Relaxed structures from a DFT study of interstitial Cu at the inversion domain boundary of the type IDB* on (10-10) in GaN (P63mc)

They can include metastable forms and reference structures, such as a clean host or a free molecule. Learned potentials proposed many of the starting structures, and made any amorphous part.

A guest at one site (CuGa144N144, charge +1), relaxed in r2SCAN:
289
Lattice="9.551 0 0 0 10.3685 0 0 0 33.1744" pbc="T T T"
Ga 3.183 5.14 0.846
Ga 6.365 5.141 0.843
Ga 9.547 5.14 0.846
Ga 3.182 10.322 0.847
Ga 6.365 10.323 0.844
Ga 9.547 10.322 0.847
N 3.184 3.186 0.857
N 6.365 3.188 0.853
N 9.546 3.186 0.857
N 3.182 8.371 0.86
N 6.365 8.372 0.857
N 9.547 8.371 0.86
N 1.589 0.591 1.777
N 4.774 0.594 1.777
N 7.955 0.594 1.777
Ga 1.589 2.543 1.75
Ga 4.778 2.546 1.757
Ga 7.952 2.546 1.757
N 1.589 5.778 1.772
N 4.775 5.778 1.775
N 7.954 5.778 1.775
Ga 1.589 7.729 1.759
Ga 4.775 7.731 1.763
Ga 7.954 7.731 1.763
N 1.589 3.185 3.597
N 4.788 3.187 3.607
N 7.941 3.187 3.607
Ga 1.589 5.136 3.593
Ga 4.787 5.141 3.599
Ga 7.942 5.142 3.599
N 1.589 8.362 3.614
N 4.776 8.365 3.614
N 7.954 8.365 3.614
Ga 1.589 10.307 3.595
Ga 4.788 10.316 3.597
Ga 7.942 10.315 3.597
N 3.182 0.587 4.537
N 6.365 0.584 4.547
N 9.547 0.587 4.537
Ga 6.365 2.535 4.535
Ga 3.202 2.565 4.486
Ga 9.527 2.565 4.486
N 3.181 5.77 4.516
N 6.365 5.772 4.548
N 9.549 5.77 4.516
Ga 3.181 7.714 4.507
Ga 6.365 7.724 4.531
Ga 9.548 7.714 4.507
Cu 1.589 1.633 6.252
Ga 3.236 5.196 6.346
Ga 9.493 5.196 6.346
N 3.187 3.183 6.369
N 6.365 3.18 6.38
N 9.543 3.183 6.369
Ga 6.365 5.119 6.391
N 3.225 8.309 6.352
N 9.504 8.309 6.352
N 6.365 8.373 6.377
Ga 3.313 10.25 6.366
Ga 9.416 10.25 6.366
Ga 6.365 10.317 6.397
N 4.796 0.586 7.3
N 7.933 0.586 7.3
Ga 4.77 2.565 7.28
Ga 7.959 2.564 7.28
N 4.789 5.752 7.293
N 7.94 5.752 7.293
Ga 4.795 7.723 7.282
Ga 7.934 7.723 7.282
N 1.589 0.033 7.392
N 1.589 5.382 7.378
Ga 1.589 8.339 7.374
Ga 1.589 3.458 7.582
Ga 1.589 0.687 9.21
N 4.766 2.645 9.225
N 7.963 2.645 9.225
Ga 1.589 5.915 9.239
N 1.589 7.843 9.212
N 4.77 7.823 9.22
N 7.959 7.823 9.22
Ga 4.773 0.664 9.256
Ga 7.956 0.664 9.256
N 1.589 2.645 9.276
Ga 4.77 5.839 9.251
Ga 7.959 5.839 9.251
N 0.004 0.048 10.126
N 3.174 0.048 10.126
N 6.365 0.03 10.127
Ga 6.365 3.27 10.115
N 0.007 5.227 10.126
N 3.171 5.227 10.126
N 6.365 5.213 10.125
Ga 3.194 8.472 10.128
Ga 6.365 8.453 10.113
Ga 9.535 8.472 10.127
Ga 3.205 3.28 10.167
Ga 9.524 3.28 10.167
Ga 3.18 0.683 11.98
Ga 6.365 0.683 11.978
Ga 9.549 0.683 11.98
N 3.184 2.634 11.98
N 6.365 2.634 11.955
N 9.545 2.634 11.98
Ga 3.181 5.872 11.979
Ga 6.365 5.868 11.975
Ga 9.548 5.872 11.979
N 3.18 7.822 11.954
N 6.365 7.818 11.952
N 9.55 7.822 11.954
N 1.589 0.042 12.879
N 4.773 0.039 12.877
N 7.956 0.039 12.877
Ga 1.589 3.275 12.898
Ga 4.78 3.272 12.895
Ga 7.949 3.272 12.895
N 1.589 5.228 12.878
N 4.773 5.225 12.876
N 7.956 5.225 12.876
Ga 1.589 8.458 12.885
Ga 4.775 8.455 12.883
Ga 7.954 8.455 12.883
Ga 1.589 0.679 14.727
Ga 4.773 0.678 14.725
Ga 7.956 0.678 14.725
N 1.589 2.631 14.721
N 4.775 2.63 14.72
N 7.954 2.63 14.72
Ga 1.589 5.864 14.727
Ga 4.773 5.863 14.725
Ga 7.956 5.863 14.725
N 1.589 7.816 14.712
N 4.773 7.815 14.711
N 7.957 7.815 14.711
N 3.181 0.038 15.631
N 6.365 0.037 15.631
N 9.548 0.038 15.631
Ga 3.182 3.27 15.642
Ga 6.365 3.27 15.645
Ga 9.547 3.27 15.642
N 3.181 5.222 15.631
N 6.365 5.222 15.631
N 9.548 5.222 15.631
Ga 3.181 8.454 15.637
Ga 6.365 8.453 15.637
Ga 9.548 8.454 15.637
Ga 3.181 0.676 17.476
Ga 6.365 0.675 17.476
Ga 9.548 0.676 17.476
N 3.181 2.628 17.47
N 6.365 2.628 17.472
N 9.548 2.628 17.47
Ga 3.181 5.86 17.475
Ga 6.365 5.86 17.475
Ga 9.548 5.86 17.475
N 3.181 7.813 17.467
N 6.365 7.813 17.467
N 9.548 7.813 17.467
N 1.589 0.036 18.384
N 4.773 0.036 18.385
N 7.956 0.036 18.385
Ga 1.589 3.268 18.39
Ga 4.773 3.268 18.391
Ga 7.957 3.268 18.391
N 1.589 5.221 18.384
N 4.773 5.22 18.385
N 7.956 5.22 18.385
Ga 1.589 8.453 18.388
Ga 4.773 8.452 18.388
Ga 7.956 8.452 18.388
Ga 1.589 0.673 20.227
Ga 4.773 0.673 20.227
Ga 7.956 0.673 20.227
N 1.589 2.627 20.222
N 4.773 2.627 20.223
N 7.957 2.627 20.223
Ga 1.589 5.858 20.227
Ga 4.773 5.858 20.227
Ga 7.956 5.858 20.227
N 1.589 7.811 20.221
N 4.773 7.811 20.221
N 7.956 7.811 20.221
N 3.181 0.036 21.138
N 6.365 0.036 21.138
N 9.548 0.036 21.138
Ga 3.181 3.271 21.133
Ga 6.365 3.271 21.133
Ga 9.548 3.271 21.133
N 3.181 5.22 21.138
N 6.365 5.22 21.138
N 9.548 5.22 21.138
Ga 3.181 8.455 21.132
Ga 6.365 8.455 21.132
Ga 9.548 8.455 21.132
Ga 3.181 0.675 22.985
Ga 6.365 0.675 22.985
Ga 9.548 0.675 22.985
N 3.181 2.618 22.971
N 6.365 2.618 22.971
N 9.548 2.618 22.971
Ga 3.181 5.859 22.984
Ga 6.365 5.859 22.985
Ga 9.548 5.859 22.984
N 3.181 7.803 22.97
N 6.365 7.803 22.97
N 9.548 7.803 22.97
N 1.589 0.046 23.863
N 4.773 0.046 23.863
N 7.957 0.046 23.863
Ga 1.589 3.249 23.854
Ga 4.773 3.249 23.854
Ga 7.957 3.249 23.854
N 1.589 5.23 23.863
N 4.773 5.23 23.863
N 7.957 5.23 23.863
Ga 1.589 8.434 23.854
Ga 4.773 8.434 23.854
Ga 7.957 8.434 23.854
N 1.589 3.184 25.8
N 4.773 3.184 25.801
N 7.957 3.184 25.801
Ga 1.589 5.165 25.805
Ga 4.773 5.165 25.805
Ga 7.957 5.165 25.805
N 1.589 8.368 25.8
N 4.773 8.368 25.801
N 7.957 8.368 25.801
Ga 1.589 10.349 25.805
Ga 4.773 10.349 25.805
Ga 7.957 10.349 25.805
N 3.181 0.611 26.693
N 6.365 0.611 26.693
N 9.548 0.611 26.693
Ga 3.181 2.554 26.674
Ga 6.365 2.554 26.674
Ga 9.549 2.554 26.674
N 3.181 5.795 26.693
N 6.365 5.795 26.693
N 9.548 5.795 26.693
Ga 3.181 7.739 26.675
Ga 6.365 7.739 26.674
Ga 9.548 7.739 26.675
N 3.181 3.192 28.525
N 6.365 3.192 28.525
N 9.549 3.192 28.525
Ga 3.181 5.141 28.527
Ga 6.365 5.141 28.526
Ga 9.549 5.141 28.527
N 3.181 8.376 28.526
N 6.365 8.376 28.526
N 9.549 8.376 28.526
Ga 3.181 10.325 28.527
Ga 6.365 10.325 28.527
Ga 9.549 10.325 28.527
N 1.589 0.6 29.443
N 4.773 0.6 29.442
N 7.957 0.6 29.442
Ga 1.589 2.554 29.432
Ga 4.773 2.554 29.431
Ga 7.957 2.554 29.431
N 1.589 5.785 29.443
N 4.773 5.785 29.441
N 7.957 5.785 29.441
Ga 1.589 7.738 29.433
Ga 4.773 7.738 29.432
Ga 7.957 7.738 29.432
N 1.589 3.19 31.28
N 4.773 3.191 31.277
N 7.957 3.191 31.277
Ga 1.589 5.143 31.271
Ga 4.773 5.143 31.27
Ga 7.957 5.143 31.27
N 1.589 8.374 31.281
N 4.773 8.375 31.279
N 7.957 8.375 31.279
Ga 1.589 10.326 31.272
Ga 4.772 10.326 31.27
Ga 7.957 10.326 31.27
N 3.181 0.597 32.197
N 6.365 0.598 32.194
N 9.548 0.597 32.197
Ga 3.182 2.55 32.183
Ga 9.547 2.55 32.183
Ga 6.365 2.55 32.18
N 3.182 5.781 32.196
N 6.365 5.782 32.193
N 9.548 5.781 32.196
Ga 3.182 7.734 32.185
Ga 6.365 7.734 32.184
Ga 9.548 7.734 32.185

A guest at one site (CuGa144N144, charge +1), relaxed in r2SCAN:
289
Lattice="9.551 0 0 0 10.3685 0 0 0 33.1744" pbc="T T T"
Ga 6.367 5.146 0.848
Ga 3.195 10.325 0.835
Ga 6.367 10.327 0.842
Ga 9.54 10.325 0.835
N 3.186 3.188 0.861
N 6.367 3.193 0.852
N 9.549 3.188 0.861
Ga 3.187 5.141 0.851
Ga 9.548 5.141 0.851
N -0.001 8.374 0.861
N 3.185 8.374 0.861
N 6.367 8.377 0.859
N 1.592 0.599 1.748
N 4.778 0.598 1.777
N 7.956 0.598 1.777
Ga 1.592 2.554 1.762
Ga 4.782 2.55 1.756
Ga 7.953 2.55 1.756
N 1.592 5.774 1.775
N 4.777 5.785 1.778
N 7.958 5.785 1.778
Ga 1.592 7.717 1.75
Ga 4.778 7.735 1.766
Ga 7.957 7.735 1.766
Ga 1.592 10.253 3.514
N 1.592 3.202 3.61
N 4.806 3.208 3.601
N 7.929 3.208 3.601
Ga 1.592 5.162 3.612
Ga 4.788 5.165 3.611
Ga 7.947 5.164 3.611
N 1.592 8.338 3.612
N 4.779 8.37 3.619
N 7.956 8.37 3.619
Ga 4.8 10.318 3.601
Ga 7.935 10.318 3.601
N 3.216 0.579 4.529
N 9.519 0.579 4.529
Ga 6.367 2.543 4.54
Ga 3.242 2.621 4.497
Ga 9.493 2.621 4.497
N 3.188 5.773 4.542
N 9.547 5.773 4.542
Ga 3.194 7.72 4.525
Ga 6.367 7.73 4.537
Ga 9.541 7.72 4.525
N 6.367 0.594 4.551
N 6.367 5.784 4.554
Cu 1.592 1.222 5.529
N 3.195 3.214 6.392
N 6.367 3.185 6.381
N 9.54 3.214 6.392
Ga 6.367 5.13 6.398
Ga 3.194 5.167 6.398
Ga 9.541 5.167 6.398
N 3.195 8.326 6.384
N 9.54 8.326 6.384
N 6.367 8.379 6.38
Ga 6.367 10.322 6.4
Ga 3.274 10.227 6.485
Ga 9.461 10.227 6.485
N 4.801 0.588 7.311
N 7.934 0.588 7.311
Ga 4.781 2.572 7.292
Ga 7.954 2.573 7.292
N 1.592 5.751 7.293
N 4.786 5.756 7.294
N 7.949 5.756 7.294
Ga 1.592 7.735 7.29
Ga 4.797 7.722 7.287
Ga 7.938 7.722 7.287
N 1.592 0.493 7.362
Ga 1.592 2.712 7.376
N 4.775 2.639 9.23
N 7.96 2.639 9.23
Ga 4.778 5.837 9.25
Ga 7.957 5.837 9.25
N 1.592 7.82 9.224
N 4.777 7.82 9.223
N 7.958 7.82 9.223
Ga 1.592 0.67 9.288
Ga 4.782 0.662 9.268
Ga 7.953 0.662 9.268
N 1.592 2.65 9.265
Ga 1.592 5.841 9.254
N 3.188 0.028 10.135
N 6.367 0.023 10.139
N 9.547 0.028 10.135
Ga 3.2 3.275 10.143
Ga 6.367 3.267 10.125
Ga 9.534 3.275 10.143
N 3.185 5.213 10.128
N 6.367 5.209 10.129
N 9.55 5.213 10.128
Ga 3.185 8.448 10.117
Ga 6.367 8.447 10.12
Ga 9.55 8.448 10.117
Ga 3.187 0.676 11.988
Ga 6.367 0.677 11.987
Ga 9.548 0.676 11.988
N 3.186 2.626 11.967
N 6.367 2.627 11.961
N 9.549 2.626 11.967
Ga -0.001 5.865 11.98
Ga 3.185 5.865 11.98
Ga 6.367 5.862 11.979
N 0 7.813 11.955
N 3.184 7.813 11.955
N 6.367 7.811 11.957
N 1.592 0.033 12.88
N 4.777 0.032 12.884
N 7.958 0.032 12.884
Ga 1.592 3.265 12.889
Ga 4.778 3.265 12.891
Ga 7.957 3.265 12.891
N 1.592 5.218 12.877
N 4.776 5.218 12.878
N 7.959 5.218 12.878
Ga 1.592 8.448 12.882
Ga 4.776 8.447 12.883
Ga 7.959 8.447 12.883
Ga 1.592 0.672 14.728
Ga 4.776 0.672 14.729
Ga 7.959 0.672 14.729
N 1.592 2.625 14.717
N 4.776 2.624 14.718
N 7.958 2.624 14.718
Ga 1.592 5.857 14.724
Ga 4.776 5.857 14.725
Ga 7.959 5.857 14.725
N 1.592 7.809 14.712
N 4.776 7.809 14.713
N 7.959 7.809 14.713
N 0 0.032 15.633
N 3.183 0.032 15.633
N 6.367 0.031 15.635
Ga 0 3.264 15.64
Ga 3.184 3.264 15.64
Ga 6.367 3.264 15.642
N 0 5.216 15.631
N 3.184 5.216 15.631
N 6.367 5.216 15.632
Ga 0 8.448 15.637
Ga 3.184 8.448 15.637
Ga 6.367 8.447 15.638
Ga 0 0.671 17.476
Ga 3.184 0.671 17.476
Ga 6.367 0.671 17.477
N 0 2.624 17.47
N 3.184 2.624 17.47
N 6.367 2.624 17.471
Ga 0 5.856 17.474
Ga 3.184 5.856 17.474
Ga 6.367 5.856 17.475
N 0 7.808 17.468
N 3.184 7.808 17.468
N 6.367 7.808 17.468
N 1.592 0.032 18.386
N 4.775 0.032 18.386
N 7.96 0.032 18.386
Ga 1.592 3.264 18.389
Ga 4.775 3.264 18.389
Ga 7.959 3.264 18.389
N 1.592 5.216 18.385
N 4.775 5.216 18.385
N 7.959 5.216 18.385
Ga 1.592 8.448 18.388
Ga 4.775 8.448 18.388
Ga 7.959 8.448 18.388
Ga 1.592 0.67 20.227
Ga 4.775 0.67 20.227
Ga 7.959 0.67 20.227
N 1.592 2.624 20.223
N 4.775 2.624 20.223
N 7.959 2.624 20.223
Ga 1.592 5.855 20.226
Ga 4.776 5.855 20.226
Ga 7.959 5.855 20.226
N 1.592 7.808 20.222
N 4.776 7.808 20.222
N 7.959 7.808 20.222
N 0 0.033 21.139
N 3.184 0.033 21.139
N 6.367 0.033 21.139
Ga 0 3.269 21.132
Ga 3.184 3.269 21.132
Ga 6.367 3.269 21.132
N 0 5.218 21.138
N 3.184 5.218 21.138
N 6.367 5.218 21.138
Ga 0 8.453 21.132
Ga 3.184 8.453 21.132
Ga 6.367 8.453 21.132
Ga 0 0.673 22.984
Ga 3.184 0.673 22.984
Ga 6.367 0.673 22.984
N 0 2.617 22.971
N 3.184 2.617 22.971
N 6.367 2.617 22.972
Ga 0 5.858 22.984
Ga 3.184 5.858 22.984
Ga 6.367 5.858 22.984
N 0 7.801 22.971
N 3.184 7.801 22.971
N 6.367 7.801 22.971
N 1.592 0.045 23.863
N 4.775 0.045 23.863
N 7.959 0.045 23.863
Ga 1.592 3.249 23.854
Ga 4.776 3.249 23.854
Ga 7.959 3.249 23.854
N 1.592 5.229 23.863
N 4.776 5.229 23.863
N 7.959 5.229 23.863
Ga 1.592 8.433 23.853
Ga 4.776 8.433 23.853
Ga 7.959 8.433 23.853
N 1.592 3.184 25.801
N 4.775 3.184 25.801
N 7.959 3.184 25.801
Ga 1.592 5.165 25.805
Ga 4.775 5.165 25.805
Ga 7.959 5.165 25.805
N 1.592 8.368 25.801
N 4.775 8.368 25.801
N 7.959 8.368 25.801
Ga 1.592 10.349 25.804
Ga 4.775 10.349 25.804
Ga 7.959 10.349 25.804
N 0 0.611 26.693
N 3.184 0.611 26.693
N 6.367 0.612 26.692
Ga 0 2.555 26.674
Ga 3.184 2.555 26.674
Ga 6.367 2.555 26.674
N 0 5.796 26.694
N 3.184 5.796 26.694
N 6.367 5.796 26.693
Ga 0 7.739 26.674
Ga 3.184 7.739 26.674
Ga 6.367 7.739 26.674
N 0.001 3.194 28.526
N 3.183 3.194 28.526
N 6.367 3.194 28.526
Ga 0 5.143 28.527
Ga 3.183 5.143 28.527
Ga 6.367 5.143 28.526
N 0 8.378 28.527
N 3.184 8.378 28.527
N 6.367 8.378 28.526
Ga 0 10.327 28.525
Ga 3.184 10.327 28.525
Ga 6.367 10.327 28.523
N 1.592 0.602 29.442
N 4.776 0.602 29.439
N 7.959 0.602 29.439
Ga 1.592 2.556 29.432
Ga 4.775 2.556 29.43
Ga 7.96 2.556 29.43
N 1.592 5.786 29.444
N 4.776 5.786 29.443
N 7.959 5.786 29.443
Ga 1.592 7.74 29.433
Ga 4.776 7.74 29.432
Ga 7.959 7.74 29.432
N 1.592 3.193 31.281
N 4.775 3.193 31.278
N 7.96 3.193 31.278
Ga 1.592 5.145 31.273
Ga 4.776 5.145 31.271
Ga 7.959 5.145 31.271
N 1.592 8.376 31.282
N 4.776 8.377 31.28
N 7.959 8.377 31.28
Ga 1.592 10.328 31.269
Ga 4.777 10.329 31.265
Ga 7.958 10.329 31.265
N 3.186 0.601 32.19
N 6.367 0.601 32.193
N 9.549 0.601 32.19
Ga -0.001 2.553 32.183
Ga 3.185 2.553 32.183
Ga 6.367 2.554 32.18
N -0.001 5.783 32.199
N 3.184 5.783 32.199
N 6.367 5.785 32.196
Ga 3.185 7.735 32.185
Ga 6.367 7.737 32.185
Ga 9.55 7.735 32.185

A guest at one site (CuGa144N144, charge +1), relaxed in r2SCAN:
289
Lattice="9.551 0 0 0 10.3685 0 0 0 33.1744" pbc="T T T"
N 0.001 3.2 0.865
N 3.184 3.2 0.865
N 6.368 3.2 0.863
Ga 0.001 5.152 0.858
Ga 3.184 5.152 0.858
Ga 6.368 5.152 0.857
N 0.001 8.384 0.865
N 3.184 8.384 0.865
N 6.368 8.384 0.865
Ga 0.001 10.337 0.858
Ga 3.184 10.337 0.858
Ga 6.368 10.336 0.856
N 1.592 0.608 1.781
N 4.777 0.607 1.778
N 7.959 0.607 1.778
Ga 1.592 2.56 1.771
Ga 4.777 2.559 1.769
Ga 7.959 2.559 1.769
N 1.592 5.792 1.782
N 4.776 5.791 1.78
N 7.96 5.791 1.78
Ga 1.592 7.744 1.772
Ga 4.776 7.743 1.77
Ga 7.96 7.743 1.77
N 1.592 3.199 3.619
N 4.778 3.199 3.615
N 7.958 3.199 3.615
Ga 1.592 5.153 3.611
Ga 4.776 5.153 3.609
Ga 7.959 5.153 3.609
N 1.592 8.385 3.62
N 4.776 8.383 3.617
N 7.96 8.383 3.617
Ga 1.592 10.338 3.61
Ga 4.778 10.336 3.606
Ga 7.958 10.336 3.606
N 3.188 0.604 4.53
N 6.368 0.604 4.532
N 9.548 0.604 4.53
Ga 3.187 2.554 4.511
Ga 6.368 2.553 4.516
Ga 9.548 2.553 4.511
N 0 5.792 4.534
N 3.185 5.792 4.534
N 6.368 5.789 4.534
Ga 0 7.74 4.516
Ga 3.185 7.74 4.516
Ga 6.368 7.738 4.512
N 3.193 3.212 6.36
N 6.368 3.203 6.367
N 9.542 3.212 6.36
Ga 6.368 5.144 6.366
Ga 3.188 5.153 6.367
Ga 9.548 5.153 6.367
N 3.186 8.389 6.373
N 6.368 8.389 6.363
N 9.55 8.389 6.373
Ga 3.194 10.334 6.362
Ga 6.368 10.333 6.366
Ga 9.542 10.334 6.362
N 1.592 0.619 7.218
Ga 1.592 2.611 7.215
Ga 4.778 2.578 7.246
Ga 7.958 2.578 7.246
Ga 1.592 7.749 7.239
Ga 4.783 7.746 7.235
Ga 7.953 7.746 7.235
N 4.779 0.595 7.262
N 7.956 0.595 7.262
N 1.592 5.769 7.264
N 4.778 5.769 7.263
N 7.957 5.769 7.263
Ga 1.592 0.732 9.113
Ga 4.803 0.667 9.194
Ga 7.932 0.667 9.194
N 4.779 2.642 9.206
N 7.957 2.642 9.206
N 1.592 2.675 9.187
Ga 1.592 5.82 9.202
Ga 4.788 5.816 9.2
Ga 7.948 5.816 9.2
N 1.592 7.809 9.2
N 4.811 7.8 9.19
N 7.925 7.8 9.19
Ga 3.245 8.375 10.049
Ga 9.49 8.375 10.049
N 3.217 0.042 10.083
N 6.368 0.028 10.118
N 9.518 0.042 10.082
Ga 3.191 3.276 10.084
Ga 6.368 3.266 10.098
Ga 9.545 3.276 10.084
N 3.188 5.218 10.107
N 6.368 5.207 10.116
N 9.547 5.218 10.107
Ga 6.368 8.453 10.101
Cu 1.592 9.759 11.082
N 6.368 2.634 11.949
N 6.368 7.824 11.948
Ga 6.368 0.687 11.96
Ga 3.275 0.768 12.025
Ga 9.461 0.768 12.025
N 3.191 2.673 11.951
N 9.545 2.673 11.951
Ga 3.189 5.847 11.958
Ga 9.546 5.847 11.958
Ga 6.368 5.873 11.954
N 3.191 7.805 11.954
N 9.545 7.805 11.954
N 4.799 0.038 12.896
N 7.937 0.038 12.896
N 1.592 0.06 12.944
Ga 1.592 3.281 12.889
Ga 4.793 3.292 12.886
Ga 7.943 3.292 12.886
N 1.592 5.232 12.88
N 4.783 5.234 12.876
N 7.953 5.234 12.876
Ga 4.78 8.449 12.882
Ga 7.956 8.449 12.882
Ga 1.592 8.356 12.972
Ga 4.784 0.682 14.747
Ga 7.951 0.682 14.747
N 1.592 2.639 14.72
N 4.778 2.633 14.713
N 7.958 2.633 14.713
Ga 1.592 5.836 14.745
Ga 4.778 5.867 14.726
Ga 7.958 5.867 14.726
N 4.775 7.82 14.716
N 7.96 7.82 14.716
Ga 1.592 0.692 14.78
N 1.592 7.791 14.772
N 3.191 0.038 15.65
N 6.368 0.037 15.649
N 9.545 0.038 15.65
Ga 3.191 3.27 15.649
Ga 6.368 3.274 15.648
Ga 9.545 3.27 15.649
N 3.192 5.22 15.639
N 6.368 5.226 15.634
N 9.544 5.22 15.639
Ga 6.368 8.453 15.649
Ga 3.197 8.454 15.666
Ga 9.538 8.454 15.666
Ga 3.188 0.677 17.499
Ga 6.368 0.677 17.496
Ga 9.548 0.677 17.499
N -0.001 2.629 17.476
N 3.185 2.629 17.476
N 6.368 2.63 17.474
Ga 3.186 5.859 17.489
Ga 6.368 5.86 17.485
Ga 9.549 5.859 17.489
N 3.188 7.812 17.485
N 6.368 7.813 17.476
N 9.548 7.812 17.485
N 1.592 0.036 18.396
N 4.778 0.036 18.4
N 7.958 0.036 18.4
Ga 1.592 3.269 18.4
Ga 4.777 3.269 18.402
Ga 7.959 3.269 18.402
N 1.592 5.221 18.391
N 4.778 5.22 18.393
N 7.958 5.22 18.393
Ga 1.592 8.452 18.406
Ga 4.779 8.452 18.408
Ga 7.956 8.452 18.408
Ga 1.592 0.674 20.244
Ga 4.777 0.674 20.246
Ga 7.959 0.674 20.246
N 1.592 2.627 20.229
N 4.776 2.627 20.23
N 7.959 2.627 20.23
Ga 1.592 5.857 20.24
Ga 4.777 5.857 20.241
Ga 7.959 5.857 20.241
N 1.592 7.811 20.233
N 4.777 7.811 20.234
N 7.958 7.811 20.234
N 0.001 0.035 21.149
N 3.184 0.035 21.149
Ga 0.001 3.271 21.146
Ga 3.184 3.271 21.146
Ga 6.368 3.271 21.147
N 0.001 5.22 21.146
N 3.184 5.22 21.146
N 6.368 5.22 21.147
Ga 0 8.455 21.148
Ga 3.184 8.455 21.148
N 6.368 0.035 21.151
Ga 6.368 8.455 21.151
Ga 0.001 0.674 23
Ga 3.184 0.674 23
Ga 6.368 0.675 23.002
N 0.001 2.618 22.979
N 3.184 2.618 22.979
N 6.368 2.618 22.98
Ga 0.001 5.858 22.998
Ga 3.184 5.858 22.998
Ga 6.368 5.858 22.999
N 0 7.802 22.981
N 3.184 7.802 22.981
N 6.368 7.802 22.982
N 1.592 0.045 23.872
N 4.776 0.045 23.873
N 7.96 0.045 23.873
Ga 1.592 3.249 23.868
Ga 4.776 3.249 23.868
Ga 7.96 3.249 23.868
N 1.592 5.229 23.871
N 4.776 5.229 23.871
N 7.96 5.229 23.871
Ga 1.592 8.433 23.869
Ga 4.776 8.433 23.87
Ga 7.96 8.433 23.87
N 1.592 3.185 25.809
N 4.776 3.185 25.809
N 7.96 3.185 25.809
Ga 1.592 5.165 25.819
Ga 4.776 5.165 25.819
Ga 7.96 5.165 25.819
N 1.592 8.369 25.81
N 4.776 8.369 25.811
N 7.96 8.369 25.811
Ga 1.592 10.349 25.82
Ga 4.776 10.35 25.82
Ga 7.96 10.35 25.82
N 0.001 0.613 26.701
N 3.184 0.613 26.701
N 6.368 0.613 26.701
Ga 0.001 2.557 26.689
Ga 3.184 2.557 26.689
Ga 6.368 2.557 26.689
N 0.001 5.797 26.701
N 3.184 5.797 26.701
N 6.368 5.797 26.701
Ga 0.001 7.741 26.689
Ga 3.184 7.741 26.689
Ga 6.368 7.741 26.689
N 0.001 3.197 28.533
N 3.184 3.197 28.533
N 6.368 3.197 28.533
Ga 0.001 5.146 28.54
Ga 3.184 5.146 28.54
Ga 6.368 5.146 28.54
N 0.001 8.381 28.534
N 3.184 8.381 28.534
N 6.368 8.381 28.534
Ga 0.001 10.33 28.54
Ga 3.184 10.33 28.54
Ga 6.368 10.33 28.541
N 1.592 0.607 29.449
N 4.776 0.607 29.449
N 7.96 0.607 29.449
Ga 1.592 2.56 29.446
Ga 4.776 2.56 29.445
Ga 7.96 2.56 29.445
N 1.592 5.791 29.449
N 4.776 5.791 29.449
N 7.96 5.791 29.449
Ga 1.592 7.744 29.446
Ga 4.776 7.744 29.446
Ga 7.96 7.744 29.446
N 1.592 3.199 31.286
N 4.776 3.199 31.286
N 7.96 3.199 31.286
Ga 1.592 5.151 31.284
Ga 4.776 5.151 31.283
Ga 7.96 5.151 31.283
N 1.592 8.383 31.287
N 4.776 8.383 31.287
N 7.96 8.383 31.287
Ga 1.592 10.336 31.283
Ga 4.776 10.335 31.283
Ga 7.96 10.335 31.283
N 0.001 0.608 32.202
N 3.184 0.608 32.202
N 6.368 0.608 32.2
Ga 0.001 2.56 32.196
Ga 3.184 2.56 32.196
Ga 6.368 2.56 32.195
N 0.001 5.792 32.202
N 3.184 5.792 32.202
N 6.368 5.792 32.202
Ga 0.001 7.744 32.197
Ga 3.184 7.744 32.197
Ga 6.368 7.744 32.196
